Relaxed point defects in N6Mg8Zn (P-1)

Each is one defect in a periodic cell, named by the atoms that it adds and removes. Nearby atoms may have rearranged, and its site needn't be the most stable one. Unless it was free, the lattice is the bulk crystal's, which may come from another functional.

Mg in place of one N atom (Mg41N29Zn5, charge +2, atomic moments summing to 0.4 μB), loosely relaxed in r2SCAN:
75
Lattice="6.1533 7.4977 -0.1498 -5.8163 1.0104 -7.7354 -2.7808 8.4974 7.2678" pbc="T T T"
N -3.566 3.81 -6.643
N -0.307 7.452 -6.524
Mg -0.901 9.211 -5.454
Mg -3.329 5.683 -5.364
Mg 1.465 7.758 -5.331
Mg -2.905 2.264 -5.196
Mg -5.219 3.713 -5.207
Mg -0.519 5.901 -5.131
N -5.432 5.489 -4.259
N 1.256 9.503 -4.297
N -2.354 9.138 -3.939
N -1.99 5.699 -3.769
N -1.419 2.336 -3.687
Mg -4.36 8.889 -2.902
Mg -2.542 10.91 -2.924
Mg -2.087 7.459 -2.79
Mg -0.23 9.461 -2.787
Mg -0.695 12.963 -2.849
Mg -3.969 5.494 -2.749
Mg 2.621 9.588 -2.728
Mg -1.659 4.046 -2.64
Mg 0.343 6.006 -2.613
N -1.343 14.757 -1.878
N -0.779 11.191 -1.798
N -0.252 7.693 -1.696
N -4.314 10.707 -1.621
N 0.257 4.229 -1.474
N -3.858 7.325 -1.499
N -3.366 3.924 -1.371
N 3.248 8.005 -1.429
Zn -8.216 9.049 -0.604
Mg -6.144 10.534 -0.642
Mg -5.783 7.164 -0.519
Mg 0.871 11.238 -0.543
Mg -2.672 14.174 -0.485
Mg 1.385 7.884 -0.416
Mg 1.975 4.506 -0.283
Mg -4.464 12.395 -0.262
Zn -1.371 7.852 -0.195
Mg -3.854 9.089 -0.221
Zn -1.887 11.19 -0.21
Zn 0.085 2.403 -0.098
Zn -0.781 4.986 -0.132
Mg -3.411 5.727 -0.085
Mg 3.332 9.844 -0.08
Mg 3.754 6.505 0.037
N -5.754 8.969 0.785
N 0.929 13.078 0.784
N 1.467 9.668 0.888
N 1.921 6.253 1.017
N -2.153 9.157 0.982
N -1.702 5.912 1.168
N -1.179 2.474 1.339
Mg -0.283 9.483 2.044
Mg -0.766 12.809 2.007
Mg 1.012 14.862 1.953
Mg 1.575 11.455 2.099
Mg 2.046 8.11 2.246
Mg -2.768 10.67 2.17
Mg 0.184 6.136 2.281
Mg -2.325 7.509 2.261
Mg -1.734 4.138 2.411
N -1.138 14.541 3.049
N -0.511 11.181 3.189
N 0.03 7.878 3.29
N -3.803 7.513 3.665
N 2.92 11.573 3.683
Mg -1.932 11.172 4.62
Mg 2.745 13.367 4.589
Mg 0.398 14.733 4.587
Mg -1.362 7.863 4.741
Mg 0.966 11.304 4.723
Mg -3.94 9.211 4.803
N -2.055 9.49 5.879
N 1.128 13.107 6.049

Mg in place of one N atom (Mg41N29Zn5, charge +4, atomic moments summing to 0.3 μB), loosely relaxed in r2SCAN:
75
Lattice="6.1533 7.4977 -0.1498 -5.8163 1.0104 -7.7354 -2.7808 8.4974 7.2678" pbc="T T T"
N -0.549 7.58 -6.409
Mg 1.551 7.966 -5.37
Mg -0.889 9.364 -5.369
Mg -0.165 5.857 -5.328
Mg -2.508 7.091 -5.283
Mg -5.262 3.86 -5.107
Mg -1.963 3.92 -5.108
N 0.997 9.597 -4.31
N -5.718 5.555 -4.201
N -2.537 8.96 -4.087
N -1.839 5.683 -3.932
N -1.456 2.421 -3.731
Mg -4.456 8.757 -3.05
Mg -2.648 10.819 -3.012
Mg -4.087 5.51 -2.921
Mg -3.53 2.21 -2.837
Mg -0.898 12.907 -2.79
Mg 0.303 6.076 -2.703
Mg -2.106 7.425 -2.672
Mg -0.23 9.465 -2.684
Mg -1.619 4.125 -2.485
N -1.367 14.728 -1.981
N -0.949 11.133 -1.788
N -0.339 7.719 -1.668
N -4.322 10.729 -1.669
N -3.911 7.266 -1.617
N -3.449 3.962 -1.501
N 0.214 4.399 -1.487
N 3.196 8.14 -1.528
Mg -3.94 12.758 -0.709
Mg -5.813 7.085 -0.605
Mg -6.088 10.406 -0.598
Mg 0.767 11.272 -0.627
Zn -2.263 15.511 -0.573
Mg 1.328 7.965 -0.497
Mg -3.833 8.977 -0.4
Mg 1.876 4.803 -0.333
Mg -3.444 5.686 -0.197
Mg 3.194 9.921 -0.223
Zn -2.062 10.937 -0.24
Mg 3.76 6.659 -0.15
Zn -1.374 7.612 -0.069
Zn -0.156 1.792 0.034
Zn -0.866 4.518 0.071
N 0.855 12.977 0.649
N -5.66 8.804 0.742
N 1.357 9.742 0.794
N 1.951 6.463 0.967
N -2.891 12.48 1.018
N -1.73 5.931 1.088
N -2.335 9.243 1.058
N -1.229 2.658 1.26
Mg -0.887 12.806 1.813
Mg 0.872 14.555 1.896
Mg -0.389 9.516 1.991
Mg 1.493 11.469 2.016
Mg 1.898 8.306 2.13
Mg 0.24 6.111 2.229
Mg -4.396 9.357 2.243
Mg -2.238 7.484 2.336
Mg -2.52 10.956 2.347
Mg -1.797 4.275 2.502
N -1.086 14.616 2.922
N -0.609 11.234 3.134
N -0.127 7.891 3.213
N -3.926 7.667 3.538
N 2.802 11.588 3.671
Mg 0.309 14.869 4.474
Mg 0.894 11.302 4.598
Mg 2.635 13.449 4.597
Mg -1.363 7.936 4.845
Mg -3.917 9.308 4.895
Mg -1.789 11.307 4.851
N -2.008 9.538 5.91
N 0.915 13.234 5.884

Mg in place of one N atom (Mg41N29Zn5, charge -2, atomic moments summing to 0.4 μB), relaxed in r2SCAN:
75
Lattice="6.1533 7.4977 -0.1498 -5.8163 1.0104 -7.7354 -2.7808 8.4974 7.2678" pbc="T T T"
N -3.778 3.775 -6.77
N -0.321 7.352 -6.548
Mg -0.943 9.092 -5.515
Mg -3.391 5.599 -5.359
Mg 1.428 7.618 -5.373
Mg -2.981 2.177 -5.272
Mg -5.285 3.613 -5.257
Mg -0.712 5.497 -5.246
N 1.22 9.403 -4.367
N -5.428 5.381 -4.246
N -2.33 9.047 -3.922
N -2.048 5.696 -3.705
N -1.658 2.285 -3.646
Mg -0.215 9.305 -2.944
Mg -0.771 12.82 -2.853
Mg 0.398 6.001 -2.806
Mg -4.511 8.806 -2.835
Mg 2.629 9.568 -2.779
Mg -2.558 10.762 -2.804
Mg -3.991 5.438 -2.717
Mg -2.158 7.407 -2.652
Mg -1.642 4.024 -2.572
N -7.478 7.279 -1.797
N -4.392 10.597 -1.682
N -0.719 10.875 -1.723
N -0.296 7.608 -1.579
N 0.235 4.312 -1.485
N -3.929 7.266 -1.487
N -3.418 3.873 -1.361
N 3.25 7.983 -1.373
Mg -6.199 10.507 -0.727
Zn -8.224 9.044 -0.632
Mg -2.763 14.159 -0.597
Mg -5.814 7.113 -0.484
Zn -1.034 9.158 -0.46
Mg 0.917 11.238 -0.464
Mg 1.412 7.847 -0.376
Mg 1.968 4.479 -0.322
Zn -0.539 5.814 -0.348
Mg -3.865 9.124 -0.164
Zn -1.784 11.866 -0.184
Zn 0.058 2.569 -0.133
Mg -3.323 5.691 -0.051
Mg 3.328 9.809 -0.096
Mg -4.477 12.275 -0.094
Mg 3.735 6.439 0.08
N -5.83 8.902 0.743
N 1.412 9.623 0.911
N 1.046 13.05 0.864
N 1.853 6.222 1.017
N -2.179 9.25 1.084
N -1.657 5.77 1.201
N 4.922 9.844 1.181
Mg 1.053 14.873 2.023
Mg -2.244 7.494 2.069
Mg -3.052 10.904 2.061
Mg -0.353 9.569 2.196
Mg 1.614 11.435 2.22
Mg -0.729 12.798 2.158
Mg -1.714 4.058 2.329
Mg 0.127 6.056 2.325
Mg 1.974 8.079 2.306
N -0.827 14.62 3.135
N 0.013 7.839 3.274
N -0.175 11.227 3.355
N -3.614 7.554 3.651
N 3.086 11.496 3.774
Mg 2.822 13.358 4.511
Mg -1.518 7.879 4.618
Mg -1.794 11.265 4.566
Mg 0.481 14.732 4.668
Mg -3.93 9.255 4.801
Mg 1.119 11.31 4.877
N -2.101 9.522 5.822
N 1.126 13.178 6

Zn in place of one N atom (Mg40N29Zn6, charge +1), loosely relaxed in r2SCAN:
75
Lattice="6.1533 7.4977 -0.1498 -5.8163 1.0104 -7.7354 -2.7808 8.4974 7.2678" pbc="T T T"
N -3.422 3.896 -6.6
N -0.361 7.8 -6.448
Mg -3.26 5.745 -5.408
Mg -0.944 9.399 -5.363
Mg -5.135 3.805 -5.277
Mg -0.441 6.07 -5.313
Mg 1.455 7.903 -5.299
Mg -2.805 2.347 -5.234
N -5.432 5.526 -4.265
N 1.269 9.64 -4.274
N -1.889 5.754 -3.852
N -2.404 9.204 -3.919
N -1.422 2.311 -3.671
Mg -4.383 8.934 -2.905
Mg -2.578 10.949 -2.867
Mg -0.661 12.942 -2.852
Mg -3.946 5.533 -2.773
Mg -2.068 7.515 -2.816
Mg -1.613 4.08 -2.701
Mg 0.266 6.031 -2.683
Mg -0.184 9.518 -2.739
Mg -3.468 2.127 -2.61
N -0.794 11.215 -1.755
N -1.276 14.668 -1.84
N -0.242 7.738 -1.721
N 0.197 4.292 -1.557
N -4.336 10.755 -1.638
N -3.836 7.34 -1.52
N -3.345 3.959 -1.375
N 3.263 8.048 -1.417
Zn -1.938 16.205 -0.672
Mg -6.136 10.597 -0.625
Mg -5.691 7.181 -0.505
Mg 0.865 11.278 -0.525
Mg 1.391 7.862 -0.439
Mg -4.398 12.603 -0.387
Mg 1.844 4.531 -0.313
Zn -2.145 13.67 -0.315
Zn -1.341 7.671 -0.172
Mg -3.821 9.139 -0.217
Zn -0.942 4.514 -0.062
Mg -3.376 5.74 -0.103
Mg 3.259 9.854 -0.098
Zn -1.859 11.065 -0.116
Zn -0.181 1.843 -0.035
Mg 3.818 6.471 0.029
N -5.757 8.993 0.773
N 0.951 13.096 0.793
N 1.464 9.686 0.901
N 1.948 6.286 1.012
N -2.13 9.053 0.981
N -1.662 5.873 1.107
N -1.189 2.646 1.289
Mg -0.293 9.452 2.037
Mg -0.795 12.81 2.035
Mg 0.974 14.891 2.002
Mg 1.582 11.464 2.11
Mg 0.197 6.138 2.207
Mg 2.043 8.092 2.241
Mg -2.714 10.579 2.224
Mg -2.336 7.42 2.251
Mg -1.735 4.231 2.478
N -1.112 14.619 3.005
N -0.586 11.144 3.199
N 0.012 7.85 3.29
N -3.753 7.465 3.708
N 2.914 11.601 3.712
Mg 0.315 14.726 4.604
Mg -1.408 7.799 4.725
Mg -1.957 11.163 4.713
Mg 0.888 11.318 4.694
Mg -3.954 9.163 4.79
Mg 2.672 13.338 4.759
N -2.055 9.379 5.906
N 0.885 13.143 5.906

Zn in place of one N atom (Mg40N29Zn6, charge +3), loosely relaxed in r2SCAN:
75
Lattice="6.1533 7.4977 -0.1498 -5.8163 1.0104 -7.7354 -2.7808 8.4974 7.2678" pbc="T T T"
N -0.569 7.351 -6.36
Mg 1.364 7.691 -5.504
Mg -0.875 9.235 -5.49
Mg -2.489 7.053 -5.251
Mg -5.18 3.778 -5.199
Mg -0.223 5.674 -5.193
Zn -2.362 4.197 -5.043
N 1.253 9.461 -4.441
N -5.647 5.432 -4.203
N -2.454 8.913 -4.073
N -1.598 2.507 -3.775
N -1.837 5.705 -3.812
Mg -2.618 10.721 -2.997
Mg -4.08 5.494 -2.86
Mg -4.53 8.745 -2.945
Mg -0.139 9.404 -2.902
Mg -0.857 12.806 -2.847
Mg -3.519 2.207 -2.662
Mg 0.393 6.137 -2.688
Mg -2.111 7.426 -2.574
Mg -1.605 4.116 -2.442
N -1.339 14.59 -1.966
N -0.839 10.991 -1.829
N -0.249 7.758 -1.691
N -3.916 7.278 -1.56
N -4.346 10.666 -1.645
N 0.277 4.461 -1.49
N 3.25 8.102 -1.522
N -3.434 3.955 -1.443
Mg -6.222 10.23 -0.821
Mg -5.817 7.069 -0.581
Mg 0.845 11.272 -0.598
Mg 1.425 7.913 -0.462
Mg -4.263 12.545 -0.459
Zn -2.472 14.841 -0.502
Zn -1.079 8.735 -0.345
Zn -1.949 11.29 -0.328
Mg 1.94 4.747 -0.245
Mg -3.858 9.031 -0.248
Zn -0.189 1.844 -0.112
Zn -0.701 5.278 -0.147
Mg -3.397 5.728 -0.124
Mg 3.839 6.643 -0.14
Mg 3.267 9.938 -0.127
N -5.764 8.832 0.707
N 0.913 13.037 0.71
N 1.347 9.722 0.82
N -2.694 12.57 0.899
N 1.961 6.449 0.998
N -2.212 9.33 1.021
N -1.772 5.807 1.22
N -1.189 2.438 1.305
Mg -0.78 12.837 1.904
Mg 1.038 14.781 1.914
Mg -5.671 10.301 2.075
Mg 1.546 11.507 2.052
Mg -2.22 7.531 2.161
Mg 1.882 8.277 2.189
Mg -0.382 9.569 2.164
Mg -2.766 10.923 2.198
Mg 0.204 6.07 2.325
Mg -1.729 4.118 2.412
N -1.069 14.581 2.987
N -0.543 11.28 3.18
N -0.111 7.873 3.268
N -3.733 7.512 3.644
N 2.869 11.448 3.674
Mg 0.407 14.75 4.503
Mg 2.694 13.277 4.605
Mg -1.622 7.791 4.748
Mg -3.936 9.299 4.681
Mg 0.952 11.207 4.651
Mg -1.758 11.371 4.782
N -2.06 9.58 5.743
N 0.98 13.137 5.97

Zn in place of one N atom (Mg40N29Zn6, charge +5), relaxed in r2SCAN:
75
Lattice="6.1533 7.4977 -0.1498 -5.8163 1.0104 -7.7354 -2.7808 8.4974 7.2678" pbc="T T T"
N -3.588 3.865 -6.64
N -0.354 7.494 -6.501
Zn -5.227 3.798 -5.353
Mg -1.197 9.075 -5.418
Mg -2.651 2.369 -5.338
Mg -3.388 5.666 -5.276
Mg -0.552 5.813 -5.212
N -5.362 5.345 -4.206
N -1.945 5.722 -3.773
N -2.352 9.105 -3.791
N -1.485 2.42 -3.661
Mg -2.632 10.919 -2.888
Mg -0.699 12.868 -2.86
Mg -4.455 8.874 -2.771
Mg 0.414 6.103 -2.72
Mg -2.17 7.381 -2.674
Mg -3.968 5.438 -2.644
Mg -0.498 9.394 -2.63
Mg -1.585 4.156 -2.547
Mg -3.21 2.129 -2.403
N -1.229 14.6 -1.913
N -0.748 11.137 -1.761
N -4.334 10.752 -1.588
N -0.24 7.648 -1.544
N 0.268 4.407 -1.444
N -3.853 7.308 -1.444
N -3.336 3.881 -1.315
N 3.431 8.027 -1.289
Mg -6.209 10.508 -0.656
Mg -5.729 7.112 -0.516
Mg 0.917 11.245 -0.5
Mg -4.396 12.513 -0.355
Zn -2.41 14.367 -0.441
Mg 1.985 4.608 -0.293
Mg 1.494 7.902 -0.329
Zn -1.866 11.412 -0.282
Zn -0.526 5.762 -0.241
Zn -1.169 8.507 -0.169
Mg -3.826 9.14 -0.165
Mg 0.11 2.825 -0.134
Zn 5.73 7.889 -0.107
Mg -3.321 5.749 0.018
Mg 3.737 6.36 0.064
Mg 3.319 9.862 0.056
N -5.664 9.066 0.836
N 0.957 13.119 0.809
N -2.694 12.719 0.889
N 1.439 9.662 0.969
N 1.898 6.266 1.085
N -2.17 9.356 1.119
N 5.068 9.733 1.224
N -1.653 5.822 1.28
Mg -1.248 16.111 1.575
Mg -0.773 13.008 1.984
Mg 1.53 11.566 2.141
Mg -5.014 7.454 2.164
Mg -0.31 9.573 2.236
Mg -2.692 11.006 2.214
Mg -2.197 7.538 2.297
Mg -1.768 4.043 2.383
Mg 0.127 6.08 2.405
Mg 1.899 8.104 2.375
N -0.98 14.794 3.077
N -0.537 11.353 3.184
N -0.034 7.871 3.392
N -3.67 7.505 3.737
N 2.918 11.539 3.69
Mg 0.525 14.77 4.618
Mg -3.808 9.257 4.685
Mg -1.847 11.309 4.68
Mg 0.951 11.34 4.72
Mg 2.807 13.316 4.66
Mg -1.496 7.837 4.903
N -2.111 9.647 5.918
N 1.059 13.143 6.037

Zn in place of one N atom (Mg40N29Zn6, charge -1), loosely relaxed in r2SCAN:
75
Lattice="6.1533 7.4977 -0.1498 -5.8163 1.0104 -7.7354 -2.7808 8.4974 7.2678" pbc="T T T"
Zn -3.311 3.96 -6.474
N -0.43 7.467 -6.433
Mg -0.757 5.635 -5.526
Mg -1.07 9.128 -5.48
Mg -3.339 6.159 -5.251
Mg 1.346 7.695 -5.347
Mg -5.358 3.715 -5.031
N -5.24 5.581 -4.267
N 1.328 9.48 -4.262
N -2.482 9.13 -3.94
N -1.869 5.822 -3.749
N -1.359 2.248 -3.62
Mg -0.597 13.048 -3.029
Mg -4.459 8.861 -2.917
Mg -2.595 10.908 -2.896
Mg 0.222 6.133 -2.835
Mg -0.164 9.524 -2.85
Mg -1.597 4.066 -2.75
Mg -3.876 5.481 -2.722
Mg -2.113 7.529 -2.707
Mg -3.425 2.076 -2.579
N -0.661 11.288 -1.942
N -1.284 14.621 -1.938
N 0.193 4.388 -1.674
N -0.255 7.839 -1.721
N -4.371 10.683 -1.689
N -3.888 7.305 -1.504
N -3.299 3.905 -1.386
N 3.256 7.996 -1.406
Mg -6.171 10.337 -0.664
Zn -2.113 15.984 -0.745
Mg 0.977 11.169 -0.594
Mg -5.794 7.109 -0.513
Mg 1.393 7.889 -0.455
Zn -1.37 12.283 -0.495
Mg -4.052 12.521 -0.495
Mg 1.812 4.675 -0.394
Zn -1.228 8.487 -0.3
Zn -0.882 4.846 -0.213
Mg -3.867 9.096 -0.205
Mg -3.414 5.753 -0.072
Mg 3.377 9.76 -0.096
Mg 3.765 6.412 0.041
Zn 0.314 2.251 0.174
N 0.848 12.991 0.725
N -5.762 8.774 0.782
N 1.384 9.704 0.864
N -2.543 12.583 0.904
N 1.844 6.457 0.98
N -2.252 9.146 1.08
N -1.769 5.743 1.182
N 4.894 9.892 1.266
Mg -2.842 10.891 2.002
Mg 0.949 14.785 2.03
Mg -0.433 9.489 2.129
Mg -5.571 10.409 2.125
Mg 1.375 11.462 2.114
Mg -0.913 12.895 2.118
Mg 0.082 6.107 2.151
Mg -2.357 7.432 2.188
Mg 1.904 8.192 2.227
Mg -2.004 4.045 2.302
N -0.951 14.636 3.115
N -0.59 11.197 3.203
N -0.069 7.832 3.262
N -3.737 7.415 3.706
N 2.804 11.532 3.67
Mg 0.387 14.699 4.625
Mg -1.513 7.777 4.695
Mg -2.059 11.088 4.674
Mg 0.813 11.283 4.72
Mg 2.701 13.267 4.748
Mg -3.917 9.117 4.871
N -2.134 9.304 5.949
N 0.94 13.097 5.927

Zn in place of one N atom (Mg40N29Zn6, charge -3), loosely relaxed in r2SCAN:
75
Lattice="6.1533 7.4977 -0.1498 -5.8163 1.0104 -7.7354 -2.7808 8.4974 7.2678" pbc="T T T"
Zn -3.608 3.99 -6.687
N -0.407 7.535 -6.447
Mg -3.024 6.067 -5.473
Mg -0.365 5.697 -5.431
Mg 1.405 7.811 -5.374
Mg -0.943 9.232 -5.403
Mg -2.806 2.155 -5.277
Mg -5.263 3.819 -4.953
N 1.099 9.475 -4.219
N -5.731 5.584 -4.108
N -2.448 9.127 -3.967
N -1.776 5.84 -3.844
N -1.53 2.303 -3.659
Mg -4.4 8.859 -2.962
Mg -2.612 10.879 -2.952
Mg -4.074 5.53 -2.833
Mg 0.206 6.125 -2.809
Mg -2.101 7.495 -2.769
Mg -3.504 2.142 -2.678
Mg -1.635 4.123 -2.722
Mg -0.254 9.465 -2.719
Mg -0.864 12.955 -2.727
N -7.423 7.241 -1.787
N -0.823 11.159 -1.799
N 0.148 4.441 -1.677
N -0.296 7.756 -1.673
N -4.248 10.598 -1.725
N -3.435 3.952 -1.468
N -3.859 7.279 -1.544
N 3.201 8.084 -1.479
Mg -6.092 10.452 -0.785
Zn -2.088 16.027 -0.752
Mg 0.847 11.275 -0.569
Mg 1.871 4.76 -0.514
Mg -5.796 7.1 -0.521
Mg 1.361 7.945 -0.465
Mg -4.156 12.686 -0.404
Mg -3.346 5.664 -0.156
Mg -3.835 9.043 -0.248
Mg 3.27 9.864 -0.157
Zn -1.896 11.033 -0.225
Zn -1.348 7.633 -0.111
Mg 3.817 6.566 -0.046
Zn -0.627 4.363 0.114
Zn 0.225 1.949 0.285
N -5.708 8.853 0.753
N 0.969 13.029 0.759
N 1.39 9.753 0.853
N -2.582 12.436 0.944
N 1.961 6.512 0.975
N -2.15 9.198 0.969
N -1.646 5.883 1.077
N 4.759 10.03 1.211
Mg -0.347 9.516 2.05
Mg -0.827 12.814 1.966
Mg 0.975 14.818 1.955
Mg 1.532 11.47 2.117
Mg 0.215 6.095 2.2
Mg -2.324 7.504 2.221
Mg 2.01 8.217 2.185
Mg -2.78 10.86 2.259
Mg -1.785 4.233 2.52
N -1.04 14.607 2.976
N -0.017 7.872 3.223
N -0.584 11.188 3.23
N -3.767 7.505 3.622
N 2.836 11.604 3.744
Mg 0.349 14.804 4.521
Mg -1.423 7.827 4.697
Mg 2.704 13.419 4.727
Mg -3.942 9.203 4.802
Mg 0.869 11.369 4.766
Mg -1.878 11.176 4.912
N -2.177 9.297 5.893
N 0.997 13.322 5.852

Zn in place of one N atom (Mg40N29Zn6, charge +2, atomic moments summing to 0.5 μB), loosely relaxed in r2SCAN:
75
Lattice="6.1533 7.4977 -0.1498 -5.8163 1.0104 -7.7354 -2.7808 8.4974 7.2678" pbc="T T T"
N -3.422 3.904 -6.601
N -0.374 7.718 -6.429
Mg -3.255 5.758 -5.408
Mg -0.93 9.37 -5.383
Mg -5.144 3.811 -5.273
Mg -0.421 6.013 -5.299
Mg 1.458 7.892 -5.298
Mg -2.823 2.351 -5.227
N -5.433 5.539 -4.276
N 1.26 9.638 -4.285
N -2.403 9.22 -3.932
N -1.891 5.758 -3.847
N -1.432 2.314 -3.673
Mg -4.396 8.944 -2.918
Mg -2.591 10.969 -2.896
Mg -0.638 12.969 -2.88
Mg -3.933 5.543 -2.786
Mg -2.07 7.532 -2.83
Mg -0.197 9.53 -2.762
Mg -1.616 4.082 -2.702
Mg 0.262 6.045 -2.664
Mg -3.475 2.126 -2.615
N -0.796 11.256 -1.762
N -1.294 14.625 -1.799
N -0.255 7.766 -1.721
N -4.327 10.762 -1.625
N 0.185 4.296 -1.543
N -3.845 7.35 -1.516
N -3.347 3.974 -1.375
N 3.256 8.054 -1.416
Zn -1.988 16.137 -0.663
Mg -6.147 10.59 -0.613
Mg -5.699 7.196 -0.489
Mg 0.885 11.285 -0.542
Mg 1.381 7.878 -0.442
Mg -4.42 12.628 -0.432
Zn -1.943 13.356 -0.355
Mg 1.835 4.54 -0.307
Zn -1.36 7.64 -0.18
Mg -3.856 9.118 -0.227
Zn -1.813 10.824 -0.178
Zn -0.966 4.548 -0.068
Mg -3.396 5.755 -0.106
Mg 3.265 9.853 -0.108
Zn -0.152 1.897 -0.037
Mg 3.801 6.48 0.032
N -5.739 8.992 0.786
N 0.924 13.099 0.794
N -2.122 9.141 0.946
N 1.456 9.7 0.894
N 1.938 6.299 1.012
N -1.674 5.919 1.096
N -1.198 2.642 1.293
Mg 1.009 14.917 2.017
Mg -0.271 9.473 2.055
Mg 1.616 11.468 2.077
Mg -0.748 12.844 2.108
Mg 0.203 6.152 2.204
Mg 2.056 8.1 2.226
Mg -2.282 7.478 2.269
Mg -2.689 10.613 2.28
Mg -1.738 4.242 2.469
N -1.108 14.63 3.029
N -0.646 11.146 3.196
N -0.04 7.858 3.289
N -3.708 7.482 3.716
N 2.895 11.616 3.694
Mg 0.309 14.744 4.62
Mg -1.446 7.785 4.749
Mg -1.964 11.159 4.75
Mg 0.87 11.328 4.672
Mg -3.952 9.172 4.808
Mg 2.666 13.337 4.776
N -2.064 9.366 5.933
N 0.874 13.149 5.9

Zn in place of one N atom (Mg40N29Zn6, charge +4, atomic moments summing to 0.5 μB), loosely relaxed in r2SCAN:
75
Lattice="6.1533 7.4977 -0.1498 -5.8163 1.0104 -7.7354 -2.7808 8.4974 7.2678" pbc="T T T"
N -0.549 7.43 -6.403
Mg 1.373 7.756 -5.491
Mg -0.924 9.255 -5.465
Mg -0.164 5.748 -5.306
Mg -2.515 7.024 -5.251
Mg -5.213 3.778 -5.148
Zn -1.946 4.078 -4.99
N 1.294 9.484 -4.402
N -5.656 5.45 -4.192
N -2.478 8.901 -4.073
N -1.759 5.707 -3.845
N -1.565 2.482 -3.717
Mg -4.508 8.735 -2.961
Mg -2.622 10.733 -2.996
Mg -4.104 5.48 -2.848
Mg 0.354 6.102 -2.759
Mg -0.129 9.433 -2.847
Mg -0.885 12.818 -2.835
Mg -3.508 2.22 -2.63
Mg -2.108 7.417 -2.608
Mg -1.618 4.13 -2.392
N -1.332 14.635 -1.997
N -0.881 11.025 -1.803
N -0.245 7.726 -1.708
N -3.909 7.273 -1.561
N -4.334 10.685 -1.648
N 0.254 4.472 -1.496
N 3.244 8.106 -1.51
N -3.451 3.963 -1.436
Mg -6.196 10.257 -0.818
Mg -5.816 7.053 -0.591
Mg 0.806 11.267 -0.59
Mg -4.135 12.628 -0.598
Zn -2.361 15.218 -0.6
Mg 1.423 7.931 -0.473
Mg 1.912 4.775 -0.315
Zn -1.154 8.511 -0.313
Mg -3.88 9.016 -0.257
Zn -2.029 11.127 -0.266
Zn -0.69 5.349 -0.162
Zn -0.193 1.823 -0.063
Mg -3.408 5.717 -0.127
Mg 3.796 6.636 -0.141
Mg 3.269 9.947 -0.115
N -5.772 8.846 0.702
N 0.884 13.023 0.708
N 1.37 9.722 0.827
N 1.951 6.423 0.987
N -2.208 9.304 0.992
N -2.864 12.454 1.015
N -1.781 5.828 1.215
N -1.19 2.45 1.336
Mg -0.809 12.795 1.919
Mg 0.982 14.755 1.912
Mg 1.587 11.508 2.017
Mg -0.347 9.549 2.112
Mg -5.611 10.233 2.145
Mg -2.265 7.527 2.169
Mg 1.882 8.262 2.189
Mg 0.196 6.077 2.326
Mg -2.685 10.807 2.3
Mg -1.725 4.139 2.415
N -1.064 14.592 2.936
N -0.639 11.223 3.177
N -0.087 7.884 3.254
N -3.768 7.538 3.629
N 2.853 11.464 3.669
Mg 0.379 14.777 4.489
Mg 0.91 11.181 4.596
Mg 2.672 13.302 4.585
Mg -1.576 7.831 4.718
Mg -3.939 9.278 4.739
Mg -1.794 11.364 4.824
N -2.068 9.565 5.787
N 0.941 13.161 5.927

Zn in place of one N atom (Mg40N29Zn6, charge -2, atomic moments summing to 0.5 μB), loosely relaxed in r2SCAN:
75
Lattice="6.1533 7.4977 -0.1498 -5.8163 1.0104 -7.7354 -2.7808 8.4974 7.2678" pbc="T T T"
Zn -3.363 4.013 -6.499
N -0.452 7.497 -6.436
Mg -0.976 9.238 -5.474
Mg -0.428 5.616 -5.443
Mg -2.958 6.259 -5.434
Mg 1.359 7.744 -5.355
Mg -2.809 2.009 -5.186
Mg -5.263 3.793 -4.977
N -5.672 5.578 -4.152
N 1.197 9.467 -4.243
N -2.476 9.118 -4.002
N -1.798 5.843 -3.791
N -1.447 2.287 -3.61
Mg -4.442 8.87 -2.959
Mg -2.612 10.875 -2.965
Mg -4.024 5.54 -2.847
Mg 0.197 6.109 -2.797
Mg -0.206 9.459 -2.762
Mg -0.827 12.963 -2.757
Mg -1.64 4.115 -2.728
Mg -2.104 7.527 -2.747
Mg -3.472 2.133 -2.624
N -7.448 7.238 -1.789
N -0.791 11.151 -1.84
N -0.29 7.766 -1.684
N -4.302 10.653 -1.726
N 0.158 4.399 -1.648
N -3.879 7.302 -1.546
N 3.211 8.057 -1.452
N -3.39 3.954 -1.44
Mg -6.106 10.428 -0.695
Zn -2.106 16.032 -0.736
Mg 0.872 11.273 -0.577
Mg -5.83 7.091 -0.505
Mg 1.358 7.945 -0.469
Mg -4.053 12.681 -0.469
Mg 1.827 4.711 -0.433
Mg -3.858 9.05 -0.25
Zn -1.84 11.001 -0.247
Mg -3.388 5.715 -0.148
Mg 3.785 6.504 -0.054
Zn -1.347 7.668 -0.117
Mg 3.301 9.837 -0.12
Zn -0.847 4.476 -0.012
Zn 0.356 2.214 0.221
N -5.737 8.815 0.771
N 0.968 13.027 0.76
N -2.163 9.204 0.948
N 1.403 9.754 0.853
N -2.521 12.432 0.888
N 1.905 6.51 0.968
N -1.676 5.912 1.08
N -1.306 2.566 1.345
Mg -0.364 9.533 2.04
Mg -0.823 12.812 1.956
Mg 0.976 14.793 1.974
Mg 1.545 11.476 2.102
Mg 0.191 6.117 2.194
Mg -2.31 7.53 2.249
Mg 1.956 8.225 2.184
Mg -2.823 10.866 2.171
Mg -1.77 4.231 2.507
N -1.052 14.575 3.006
N -0.067 7.883 3.222
N -0.596 11.186 3.21
N -3.768 7.501 3.654
N 2.852 11.596 3.725
Mg 0.322 14.763 4.541
Mg -1.448 7.85 4.726
Mg 0.844 11.345 4.714
Mg 2.694 13.392 4.724
Mg -2.002 11.149 4.76
Mg -3.936 9.175 4.865
N 0.945 13.226 5.85
N -2.138 9.351 5.947
